Relaxed structures: CsCdF3

One point defect at a time was put into CsCdF3: Cd vacancy; Cs vacancy. The perfect cell has 40 atoms. Its lattice was held, and the atoms relaxed.

A neutral Cd vacancy in CsCdF3 (Pm-3m), 40-atom cell, spin-polarized, relaxed in PBE (Quantum ESPRESSO):
{"group": "Pm-3m", "cell": {"a": 9.117}, "sites": [["Cd", "1b", 0.5, 0.5, 0.5], ["Cd", "3c", 0, 0.5, 0.5], ["Cd", "3d", 0, 0, 0.5], ["Cs", "8g", 0.2408, 0.2408, 0.2408], ["F", "6e", 0, 0, 0.2719], ["F", "6f", 0.2499, 0.5, 0.5], ["F", "12h", 0, 0.2531, 0.5]]}

A neutral Cs vacancy in CsCdF3 (Pm-3m), 40-atom cell, spin-polarized, relaxed in PBE (Quantum ESPRESSO):
{"group": "Pm-3m", "cell": {"a": 9.117}, "sites": [["Cd", "8g", 0.2475, 0.2475, 0.2475], ["Cs", "1b", 0.5, 0.5, 0.5], ["Cs", "3c", 0, 0.5, 0.5], ["Cs", "3d", 0, 0, 0.5], ["F", "12i", 0, 0.2581, 0.2581], ["F", "12j", 0.2505, 0.2505, 0.5]]}
